Relaxed structures: Pnma SrSnO3(010) on Pm-3m BaZrO3(100)

1 cell of SrSnO3(010) on 2 of BaZrO3(100), with [100] along [011]; the film is strained by +3.7% and +3.7% in the plane and −2.2% along its normal. The learned potential PET-MAD placed the film on the substrate, for up to three pairs of terminations. DFT then relaxed up to 6 Å on each side of the interface, with the rest of the substrate held and the rest of the film rigid, and the same atoms of each slab alone.

The interface (10 Ba, 60 O, 10 Sn, 10 Sr and 10 Zr atoms), relaxed in r2SCAN+rVV10:
100
Lattice="4.1947 4.1947 0 -4.1947 4.1947 0 0 0 51.84" pbc="T T F"
O 0.002 2.095 6.638
O -2.094 4.192 6.639
O 2.101 4.192 6.639
O 0.002 6.289 6.638
Zr -2.099 6.288 6.665
Zr 2.095 6.288 6.665
O -2.095 2.096 8.648
Ba -0.002 4.192 8.572
Ba 4.193 4.192 8.572
O -2.095 6.29 8.648
O 0.001 2.095 10.759
Zr 2.095 2.096 10.768
O -2.094 4.194 10.76
O 2.1 4.194 10.76
O 0.001 6.289 10.759
Zr 2.095 6.291 10.768
Ba 0 0 12.843
O -2.097 2.097 12.843
O 2.097 2.097 12.843
Ba 0 4.195 12.843
Zr -2.097 2.097 14.941
O 0 2.097 14.941
Zr 2.097 2.097 14.941
O -2.097 4.195 14.941
O 2.097 4.195 14.941
O 0 6.292 14.941
Ba 0 0 17.038
O -2.097 2.097 17.038
O 2.097 2.097 17.038
Ba 0 4.195 17.038
Zr -2.097 2.097 19.135
O 0 2.097 19.135
Zr 2.097 2.097 19.135
O -2.097 4.195 19.135
O 2.097 4.195 19.135
O 0 6.292 19.135
Ba -4.192 4.194 21.229
Ba -0.004 4.201 21.229
O -2.064 6.257 21.233
O 2.063 6.324 21.233
O 0 2.14 23.239
O 2.142 4.194 23.238
Zr -2.091 2.091 23.32
Zr 2.089 2.106 23.32
O -2.136 4.194 23.381
O 0 6.252 23.38
O 1.974 2.215 25.415
Ba -4.191 4.194 25.41
Ba -0.003 4.2 25.41
O 2.213 6.167 25.415
O -2.038 4.191 27.259
O -0.005 6.352 27.264
Sn -2.103 6.272 27.442
Sn 2.076 6.288 27.442
O -0.005 2.026 27.654
O 2.025 4.191 27.656
O -2.32 2.451 29.418
Sr -0.085 4.109 29.398
Sr 4.107 4.112 29.399
O -1.753 6.062 29.418
O 0.004 1.887 31.095
O 1.886 4.201 31.084
Sn -2.088 2.1 31.382
Sn 2.097 2.109 31.382
O -1.882 4.198 31.667
O 0.001 6.51 31.659
O 1.724 2.35 33.349
Sr -4.069 4.287 33.349
Sr 0.098 4.328 33.35
O 2.326 5.904 33.349
O -1.866 4.194 35.034
O -0.002 6.524 35.044
Sn -2.098 2.099 35.326
Sn 2.095 2.099 35.325
O 0 1.866 35.606
O 1.869 4.198 35.62
O -2.327 2.488 37.302
Sr -0.103 4.064 37.303
Sr 4.063 4.1 37.303
O -1.727 6.042 37.301
O 0 1.867 38.998
O 1.872 4.197 38.985
Sn -2.098 2.099 39.278
Sn 2.096 2.098 39.278
O -1.87 4.194 39.571
O -0.002 6.523 39.559
Sr -4.057 4.305 41.207
Sr 0.107 4.338 41.21
O 1.698 2.339 41.252
O 2.324 5.886 41.252
O -1.836 4.189 42.908
O -0.008 6.556 42.911
Sn 2.067 2.091 43.234
Sn 2.088 6.264 43.233
O -0.01 1.799 43.484
O 1.797 4.19 43.494
Sr -0.275 4.116 44.957
Sr -0.078 8.118 44.954
O -2.271 2.476 45.19
O -1.727 6.118 45.192

The strained slab of Pnma SrSnO3(010) alone (30 O, 10 Sn and 10 Sr atoms), relaxed in r2SCAN+rVV10:
50
Lattice="4.1947 4.1947 0 -4.1947 4.1947 0 0 0 32" pbc="T T F"
O -2.081 4.185 7.062
O -0.013 6.309 7.089
Sn -2.093 6.248 7.214
Sn 2.052 6.303 7.216
O -0.011 2.062 7.4
O 2.059 4.187 7.405
Sr -0.067 4.143 9.067
Sr -0.054 8.331 9.072
O -2.312 2.425 9.166
O -1.801 6.056 9.165
O 0.003 1.876 10.843
O 1.874 4.204 10.825
Sn -2.079 2.1 11.136
Sn 2.093 2.12 11.135
O -1.885 4.199 11.411
O -0.001 6.511 11.395
O 1.724 2.353 13.099
Sr -4.07 4.29 13.1
Sr 0.098 4.331 13.1
O 2.325 5.908 13.099
O -1.867 4.197 14.784
O -0.003 6.527 14.795
Sn -2.099 2.102 15.076
Sn 2.095 2.102 15.076
O 0 1.869 15.356
O 1.868 4.201 15.37
O -2.327 2.491 17.052
Sr -0.103 4.067 17.053
Sr 4.062 4.103 17.054
O -1.728 6.045 17.052
O -0.001 1.87 18.748
O 1.871 4.201 18.735
Sn -2.099 2.102 19.028
Sn 2.095 2.101 19.028
O -1.87 4.198 19.321
O -0.003 6.526 19.309
O 1.698 2.342 21.002
Sr -4.057 4.308 20.958
Sr 0.107 4.341 20.96
O 2.324 5.889 21.002
O -1.837 4.192 22.658
O -0.009 6.559 22.661
Sn 2.066 2.094 22.985
Sn 2.088 6.267 22.983
O -0.011 1.802 23.235
O 1.797 4.193 23.244
Sr -0.276 4.119 24.707
Sr -0.078 8.121 24.704
O -2.272 2.48 24.941
O -1.728 6.121 24.942

The interface (10 Ba, 60 O, 10 Sn, 10 Sr and 10 Zr atoms), relaxed in r2SCAN+rVV10:
100
Lattice="4.1947 4.1947 0 -4.1947 4.1947 0 0 0 51.84" pbc="T T F"
O 2.089 2.092 6.54
O 2.089 6.287 6.54
Ba -4.188 4.197 6.69
Ba 0.007 4.197 6.69
Zr -2.097 2.097 8.581
O -0.001 2.091 8.607
O -2.1 4.192 8.607
O 2.095 4.192 8.607
Zr -2.097 6.291 8.581
O -0.001 6.285 8.607
O -2.098 6.291 10.732
O 2.097 6.29 10.732
Ba -4.195 4.194 10.755
Ba 0 4.194 10.755
Zr -2.097 2.097 12.821
O 0 2.097 12.821
Zr 2.097 2.097 12.821
O -2.097 4.195 12.821
O 2.097 4.195 12.821
O 0 6.292 12.821
Ba 0 0 14.919
O -2.097 2.097 14.919
O 2.097 2.097 14.919
Ba 0 4.195 14.919
Zr -2.097 2.097 17.016
O 0 2.097 17.016
Zr 2.097 2.097 17.016
O -2.097 4.195 17.016
O 2.097 4.195 17.016
O 0 6.292 17.016
Ba 0 0 19.113
O -2.097 2.097 19.113
O 2.097 2.097 19.113
Ba 0 4.195 19.113
O 0 2.156 21.146
O 2.157 4.195 21.146
Zr -2.087 2.088 21.209
Zr 2.088 2.108 21.209
O -2.146 4.195 21.264
O 0.001 6.243 21.264
Ba 0.003 0.002 23.291
O 1.972 2.21 23.307
Ba 0 4.198 23.29
O 2.21 6.167 23.307
O -1.943 4.189 25.214
O -0.006 6.447 25.215
Zr -2.109 6.259 25.397
Zr 2.063 6.282 25.397
O -0.007 1.939 25.606
O 1.939 4.188 25.606
O -2.315 2.438 27.428
Sr -0.092 4.081 27.416
Sr 4.08 4.106 27.416
O -1.761 6.072 27.427
O 0.007 1.894 29.084
O 1.893 4.204 29.079
Sn -2.09 2.107 29.395
Sn 2.106 2.107 29.394
O -1.873 4.202 29.684
O 0.005 6.518 29.682
O 1.704 2.348 31.358
Sr -4.055 4.299 31.358
Sr 0.103 4.338 31.356
O 2.337 5.891 31.359
O -1.861 4.199 33.031
O 0.003 6.528 33.042
Sn -2.093 2.103 33.323
Sn 2.101 2.103 33.323
O 0.006 1.87 33.603
O 1.874 4.202 33.617
O -2.322 2.492 35.299
Sr -0.097 4.068 35.3
Sr 4.068 4.104 35.301
O -1.722 6.047 35.299
O 0.005 1.871 36.995
O 1.877 4.202 36.983
Sn -2.093 2.103 37.275
Sn 2.101 2.103 37.275
O -1.865 4.199 37.568
O 0.003 6.527 37.556
O 1.729 2.355 39.251
Sr -4.064 4.292 39.252
Sr 0.103 4.332 39.252
O 2.331 5.909 39.251
O -1.861 4.199 40.936
O 0.003 6.528 40.947
Sn -2.076 2.099 41.217
Sn 2.099 2.117 41.217
O 0.007 1.849 41.502
O 1.852 4.203 41.521
O -2.303 2.429 43.184
O -1.789 6.063 43.185
Sr -0.072 4.142 43.296
Sr -0.05 8.322 43.29
O -0.004 2.063 44.96
O 2.071 4.191 44.958
Sn -2.092 6.25 45.144
Sn 2.058 6.3 45.142
O -2.07 4.185 45.291
O -0.009 6.311 45.268

The strained slab of Pnma SrSnO3(010) alone (30 O, 10 Sn and 10 Sr atoms), relaxed in r2SCAN+rVV10:
50
Lattice="4.1947 4.1947 0 -4.1947 4.1947 0 0 0 32" pbc="T T F"
O -2.263 2.497 7.064
O -1.703 6.128 7.063
Sr -0.274 4.125 7.298
Sr -0.072 8.119 7.299
O -0.002 1.803 8.766
O 1.801 4.196 8.76
Sn 2.072 2.097 9.015
Sn 2.093 6.27 9.016
O -1.838 4.197 9.348
O -0.001 6.554 9.347
O 1.704 2.343 11.004
Sr -4.046 4.311 11.041
Sr 0.113 4.347 11.039
O 2.332 5.894 11.004
O -1.859 4.202 12.682
O 0.005 6.531 12.693
Sn -2.092 2.106 12.974
Sn 2.102 2.106 12.973
O 0.007 1.873 13.254
O 1.875 4.205 13.268
O -2.32 2.495 14.95
O -1.72 6.05 14.949
Sr -0.096 4.071 14.951
Sr 4.069 4.107 14.951
O 0.006 1.874 16.646
O 1.879 4.205 16.633
Sn -2.091 2.106 16.926
Sn 2.103 2.106 16.926
O -1.863 4.202 17.219
O 0.005 6.531 17.207
O 1.731 2.358 18.902
Sr -4.063 4.295 18.903
Sr 0.105 4.335 18.903
O 2.332 5.912 18.902
O -1.859 4.202 20.587
O 0.005 6.531 20.598
Sn -2.075 2.102 20.867
Sn 2.1 2.12 20.868
O 0.009 1.852 21.152
O 1.854 4.206 21.172
O -2.301 2.432 22.835
O -1.787 6.066 22.835
Sr -0.071 4.145 22.946
Sr -0.049 8.325 22.941
O -0.002 2.066 24.61
O 2.072 4.194 24.609
Sn -2.09 6.253 24.795
Sn 2.059 6.303 24.793
O -2.069 4.188 24.941
O -0.007 6.314 24.918

The interface (10 Ba, 60 O, 10 Sn, 10 Sr and 10 Zr atoms), relaxed in r2SCAN+rVV10:
100
Lattice="4.1947 4.1947 0 -4.1947 4.1947 0 0 0 53.76" pbc="T T F"
O 2.089 2.092 7.383
O 2.089 6.287 7.383
Ba -4.188 4.197 7.533
Ba 0.007 4.197 7.533
Zr -2.097 2.097 9.424
Zr -2.097 6.291 9.424
O -0.001 2.091 9.45
O -2.1 4.192 9.45
O 2.095 4.192 9.45
O -0.001 6.285 9.45
Ba -4.195 4.194 11.598
Ba 0 4.194 11.598
O -2.098 6.291 11.575
O 2.097 6.29 11.575
Zr -2.097 2.097 13.665
O 0 2.097 13.665
Zr 2.097 2.097 13.665
O -2.097 4.195 13.665
O 2.097 4.195 13.665
O 0 6.292 13.665
Ba 0 0 15.762
O -2.097 2.097 15.762
O 2.097 2.097 15.762
Ba 0 4.195 15.762
Zr -2.097 2.097 17.859
O 0 2.097 17.859
Zr 2.097 2.097 17.859
O -2.097 4.195 17.859
O 2.097 4.195 17.859
O 0 6.292 17.859
Ba 0 0 19.957
O -2.097 2.097 19.957
O 2.097 2.097 19.957
Ba 0 4.195 19.957
O -0.001 2.124 22.015
Zr -2.093 6.292 22.045
O 0.001 6.265 22.017
Zr -2.094 2.097 22.05
O -2.124 4.194 22.082
O 2.124 4.196 22.081
O 2.074 2.101 24.143
Ba -4.168 4.195 24.157
Ba 0.028 4.193 24.162
O 2.077 6.293 24.164
O -0.032 2.088 25.95
O -0.023 6.3 25.954
Zr -2.039 2.098 26.231
Zr -2.037 6.293 26.212
O -2.143 4.188 26.521
O 2.016 4.203 26.518
O 1.963 2.098 28.326
O 1.988 6.292 28.474
Sn -2.3 4.21 28.643
Sn 1.917 4.178 28.642
O 4.031 4.172 28.831
O -0.167 4.198 28.931
Sr -0.142 2.104 30.539
Sr -0.275 6.264 30.526
O 2.04 3.818 30.601
O -2.35 4.642 30.599
O 1.738 6.315 32.178
O -0.169 3.987 32.357
Sn -2.237 4.22 32.56
Sn 1.919 4.23 32.559
O -0.17 0.222 32.765
O -2.062 6.313 32.878
Sr -0.049 2.209 34.525
O -2.043 3.826 34.525
O 1.55 4.467 34.525
Sr -0.076 6.444 34.525
O -0.176 0.251 36.22
O -2.04 6.311 36.209
Sn -2.272 4.215 36.501
Sn 1.921 4.215 36.501
O -0.174 3.982 36.782
O 1.695 6.314 36.795
Sr -0.306 2.022 38.479
O 2.294 3.964 38.477
O -2.501 4.604 38.477
Sr -0.277 6.18 38.478
O -0.174 3.983 40.174
O 1.698 6.314 40.161
Sn -2.272 4.215 40.453
Sn 1.922 4.215 40.454
O -0.176 0.25 40.734
O -2.044 6.311 40.746
Sr -0.036 2.227 42.383
O -2.044 3.807 42.427
O 1.524 4.455 42.428
Sr -0.067 6.455 42.385
O -0.182 0.283 44.087
O -2.01 6.305 44.083
Sn -2.28 4.186 44.408
Sn 1.893 4.207 44.41
O -0.184 3.915 44.66
O 1.623 6.306 44.669
Sr -0.252 1.845 46.13
Sr -0.449 6.232 46.133
O 2.294 4.039 46.368
O -2.445 4.593 46.366
